Relaxed structures: Pn-3m Cu2O(110) on R-3m RbLuSe2(10-14)

3 cells of Cu2O(110) on 2 of RbLuSe2(10-14), with [001] along [1-210]; the film is strained by +2.4% and −3.0% in the plane and +0.5% along its normal. The learned potential PET-MAD placed the film on the substrate, for up to three pairs of terminations. DFT then relaxed up to 6 Å on each side of the interface, with the rest of the substrate held and the rest of the film rigid, and the same atoms of each slab alone.

The interface (96 Cu, 12 Lu, 48 O, 12 Rb and 24 Se atoms), relaxed in r2SCAN+rVV10:
192
Lattice="4.111 0 0 0 18.4147 0 0 0 53.76" pbc="T T F"
Rb 2.063 9.156 6.747
Rb 2.063 18.363 6.747
Se 0.003 2.718 6.765
Se 0.003 11.925 6.765
Se 0.002 6.46 7.237
Se 0.002 15.667 7.237
Lu 2.056 4.482 7.285
Lu 2.056 13.689 7.285
Rb 0.002 1.831 10.035
Se 2.057 4.546 9.976
Rb 0.002 11.038 10.035
Se 2.057 13.753 9.976
Lu 4.11 6.516 10.061
Lu 4.11 15.723 10.061
Se 2.055 8.411 10.277
Se 2.055 17.618 10.277
Se 0 6.386 12.906
Se 0 15.594 12.906
Rb 2.055 3.701 13.137
Lu 2.055 8.305 13.137
Rb 2.055 12.908 13.137
Lu 2.055 17.512 13.137
Se 0 1.016 13.367
Se 0 10.223 13.367
Se 2.055 8.222 15.957
Se 2.055 17.429 15.957
Lu 0 0.933 16.187
Rb 0 5.536 16.187
Lu 0 10.14 16.187
Rb 0 14.744 16.187
Se 2.055 2.851 16.418
Se 2.055 12.058 16.418
Se 4.105 0.821 19.017
Rb 2.051 7.415 19.143
Se 0.001 10.07 19.053
Lu 2.048 2.709 19.191
Lu 2.058 11.999 19.238
Rb 2.051 16.559 19.22
Se 4.103 4.661 19.295
Se 0 13.843 19.644
Se 2.039 2.769 21.979
Lu 4.094 4.602 21.973
Se 2.074 6.49 22.2
Se 2.077 11.975 22.187
Se 2.067 15.78 22.374
Rb 0.012 9.1 22.634
Rb 4.092 0.291 22.658
Lu 4.033 13.888 22.761
Cu 1.694 5.505 24.188
Cu 1.961 11.283 24.318
Cu 1.882 16.477 24.481
O 3.39 13.828 24.864
O 2.798 1.528 25.144
O 2.815 7.789 25.268
Cu 3.748 3.063 25.379
O 0.597 4.638 25.436
Cu 3.727 6.222 25.535
Cu 4.072 12.236 25.526
Cu 3.997 15.443 25.59
O 0.881 10.64 25.706
Cu 3.796 0.139 25.774
Cu 3.873 9.173 25.789
O 0.765 17.059 25.863
Cu 2.288 13.814 26.468
Cu 1.862 1.64 26.71
Cu 1.806 4.585 26.836
Cu 1.86 7.706 26.812
Cu 2.12 10.781 27.045
Cu 2.094 16.95 27.116
O 1.349 13.845 28.104
Cu 4.045 3.109 28.333
O 2.999 4.617 28.254
Cu 0.24 12.392 28.305
Cu 0.248 15.309 28.325
O 1 1.617 28.353
Cu 4.011 6.146 28.353
O 0.935 7.664 28.406
Cu 0.087 0.025 28.485
Cu 0.046 9.272 28.486
O 3.286 10.902 28.457
O 3.312 16.815 28.485
Cu 2.081 1.571 29.829
Cu 2.081 4.64 29.83
Cu 2.081 7.71 29.829
Cu 2.081 10.778 29.83
Cu 2.081 13.848 29.829
Cu 2.081 16.917 29.83
Cu 0.027 0.039 31.336
O 3.127 1.571 31.337
Cu 0.028 3.103 31.337
O 1.034 4.64 31.337
Cu 0.027 6.177 31.336
O 3.127 7.71 31.337
Cu 0.028 9.241 31.337
O 1.034 10.779 31.337
Cu 0.027 12.315 31.336
O 3.127 13.848 31.337
Cu 0.028 15.38 31.337
O 1.034 16.917 31.337
Cu 2.081 1.571 32.844
Cu 2.081 4.641 32.843
Cu 2.081 7.709 32.844
Cu 2.081 10.779 32.843
Cu 2.081 13.848 32.844
Cu 2.081 16.917 32.843
Cu 0.028 0.034 34.351
O 1.034 1.571 34.351
Cu 0.027 3.108 34.35
O 3.127 4.64 34.351
Cu 0.028 6.172 34.351
O 1.034 7.71 34.351
Cu 0.027 9.246 34.35
O 3.127 10.779 34.351
Cu 0.028 12.31 34.351
O 1.034 13.848 34.351
Cu 0.027 15.385 34.35
O 3.127 16.917 34.351
Cu 2.081 1.571 35.857
Cu 2.081 4.64 35.858
Cu 2.081 7.71 35.857
Cu 2.081 10.778 35.858
Cu 2.081 13.848 35.857
Cu 2.081 16.917 35.858
Cu 0.027 0.039 37.364
O 3.127 1.571 37.365
Cu 0.028 3.103 37.366
O 1.034 4.64 37.365
Cu 0.027 6.177 37.364
O 3.127 7.71 37.365
Cu 0.028 9.241 37.366
O 1.034 10.779 37.365
Cu 0.027 12.315 37.364
O 3.127 13.848 37.365
Cu 0.028 15.38 37.366
O 1.034 16.917 37.365
Cu 2.081 1.571 38.873
Cu 2.081 4.641 38.871
Cu 2.081 7.709 38.873
Cu 2.081 10.779 38.871
Cu 2.081 13.848 38.873
Cu 2.081 16.917 38.871
Cu 0.028 0.034 40.38
O 1.034 1.571 40.379
Cu 0.027 3.108 40.379
O 3.127 4.64 40.379
Cu 0.028 6.172 40.38
O 1.034 7.71 40.379
Cu 0.027 9.246 40.379
O 3.127 10.779 40.379
Cu 0.028 12.31 40.38
O 1.034 13.848 40.379
Cu 0.027 15.385 40.379
O 3.127 16.917 40.379
Cu 2.081 1.571 41.886
Cu 2.081 4.64 41.887
Cu 2.081 7.71 41.886
Cu 2.081 10.778 41.887
Cu 2.081 13.848 41.886
Cu 2.081 16.917 41.887
Cu 0.059 0.055 43.384
O 3.128 1.577 43.373
Cu 0.063 3.096 43.388
O 1.065 4.646 43.399
Cu 0.059 6.193 43.384
O 3.128 7.716 43.373
Cu 0.063 9.234 43.388
O 1.065 10.784 43.399
Cu 0.059 12.332 43.384
O 3.128 13.854 43.373
Cu 0.063 15.372 43.388
O 1.065 16.922 43.399
Cu 1.919 1.569 44.776
Cu 1.919 7.708 44.776
Cu 1.919 13.846 44.776
Cu 2.191 4.644 44.874
Cu 2.191 10.783 44.874
Cu 2.191 16.921 44.874
Cu 0.291 3.225 46.204
Cu 0.288 6.064 46.21
Cu 0.291 9.363 46.204
Cu 0.288 12.202 46.21
Cu 0.291 15.501 46.204
Cu 0.288 18.34 46.21
O 3.297 4.644 46.313
O 3.297 10.782 46.313
O 3.297 16.92 46.313
O 1.109 1.574 46.501
O 1.109 7.712 46.501
O 1.109 13.851 46.501
Cu 2.931 1.575 47.028
Cu 2.931 7.713 47.028
Cu 2.931 13.851 47.028

The strained slab of Pn-3m Cu2O(110) alone (96 Cu and 48 O atoms), relaxed in r2SCAN+rVV10:
144
Lattice="4.111 0 0 0 18.4147 0 0 0 35.84" pbc="T T F"
Cu 2.205 6.236 6.839
Cu 2.152 12.287 6.849
Cu 2.771 17.087 6.788
O 0.919 16.925 7.196
O 1.199 4.728 7.301
O 3.22 7.735 7.346
O 1.131 10.775 7.272
O 3.321 1.701 7.433
O 3.16 13.78 7.391
Cu 0.242 0.233 7.519
Cu 0.116 9.258 7.477
Cu 0.103 15.275 7.48
Cu 0.225 3.193 7.555
Cu 0.145 6.207 7.925
Cu 0.097 12.253 7.947
Cu 2.135 10.644 8.842
Cu 2.219 1.632 8.876
Cu 2.202 4.579 8.864
Cu 2.156 7.847 8.869
Cu 2.078 13.94 8.899
Cu 1.734 16.876 8.959
Cu 4.102 0.033 10.329
O 3.016 16.942 10.318
O 1.091 1.516 10.353
Cu 0.1 3.075 10.397
O 3.193 4.616 10.437
O 1.068 7.726 10.374
Cu 0.052 9.256 10.4
O 3.142 10.788 10.4
O 1.001 13.908 10.41
Cu 4.065 15.429 10.37
Cu 0.083 6.164 10.467
Cu 0.017 12.345 10.479
Cu 2.084 1.573 11.885
Cu 2.084 4.642 11.886
Cu 2.084 7.712 11.885
Cu 2.084 10.78 11.886
Cu 2.084 13.85 11.885
Cu 2.084 16.919 11.886
Cu 0.03 0.041 13.392
O 3.129 1.573 13.392
Cu 0.031 3.105 13.393
O 1.037 4.642 13.392
Cu 0.03 6.179 13.392
O 3.129 7.711 13.392
Cu 0.031 9.243 13.393
O 1.037 10.781 13.392
Cu 0.03 12.317 13.392
O 3.129 13.85 13.392
Cu 0.031 15.381 13.393
O 1.037 16.919 13.392
Cu 2.084 1.573 14.9
Cu 2.084 4.642 14.899
Cu 2.084 7.711 14.9
Cu 2.084 10.781 14.899
Cu 2.084 13.849 14.9
Cu 2.084 16.919 14.899
Cu 0.031 0.036 16.407
O 1.037 1.573 16.407
Cu 0.03 3.11 16.406
O 3.129 4.642 16.407
Cu 0.031 6.174 16.407
O 1.037 7.711 16.407
Cu 0.03 9.248 16.406
O 3.129 10.78 16.407
Cu 0.031 12.312 16.407
O 1.037 13.85 16.407
Cu 0.03 15.386 16.406
O 3.129 16.919 16.407
Cu 2.084 1.573 17.913
Cu 2.084 4.642 17.914
Cu 2.084 7.712 17.913
Cu 2.084 10.78 17.914
Cu 2.084 13.85 17.913
Cu 2.084 16.919 17.914
Cu 0.03 0.041 19.42
O 3.129 1.573 19.421
Cu 0.031 3.105 19.422
O 1.037 4.642 19.421
Cu 0.03 6.179 19.42
O 3.129 7.711 19.421
Cu 0.031 9.243 19.422
O 1.037 10.781 19.421
Cu 0.03 12.317 19.42
O 3.129 13.85 19.421
Cu 0.031 15.381 19.422
O 1.037 16.919 19.421
Cu 2.084 1.573 20.928
Cu 2.084 4.642 20.927
Cu 2.084 7.711 20.928
Cu 2.084 10.781 20.927
Cu 2.084 13.849 20.928
Cu 2.084 16.919 20.927
Cu 0.031 0.036 22.436
O 1.037 1.573 22.435
Cu 0.03 3.11 22.434
O 3.129 4.642 22.435
Cu 0.031 6.174 22.436
O 1.037 7.711 22.435
Cu 0.03 9.248 22.434
O 3.129 10.78 22.435
Cu 0.031 12.312 22.436
O 1.037 13.85 22.435
Cu 0.03 15.386 22.434
O 3.129 16.919 22.435
Cu 2.084 1.573 23.942
Cu 2.084 4.642 23.943
Cu 2.084 7.712 23.942
Cu 2.084 10.78 23.943
Cu 2.084 13.85 23.942
Cu 2.084 16.919 23.943
Cu 0.062 0.057 25.44
O 3.131 1.579 25.429
Cu 0.066 3.098 25.444
Cu 0.062 6.195 25.44
O 3.131 7.717 25.429
Cu 0.066 9.236 25.444
Cu 0.062 12.334 25.44
O 3.131 13.856 25.429
Cu 0.066 15.374 25.444
O 1.068 4.648 25.455
O 1.068 10.786 25.455
O 1.068 16.924 25.455
Cu 1.921 1.571 26.832
Cu 1.921 7.71 26.832
Cu 1.921 13.848 26.832
Cu 2.193 4.646 26.93
Cu 2.193 10.785 26.93
Cu 2.193 16.923 26.93
Cu 0.293 3.227 28.26
Cu 0.29 6.065 28.266
Cu 0.293 9.365 28.26
Cu 0.29 12.204 28.266
Cu 0.293 15.503 28.26
Cu 0.29 18.342 28.266
O 3.3 4.646 28.369
O 3.3 10.784 28.369
O 3.3 16.922 28.369
O 1.112 1.576 28.557
O 1.112 7.714 28.557
O 1.112 13.852 28.557
Cu 2.934 1.577 29.084
Cu 2.934 7.715 29.084
Cu 2.934 13.853 29.084
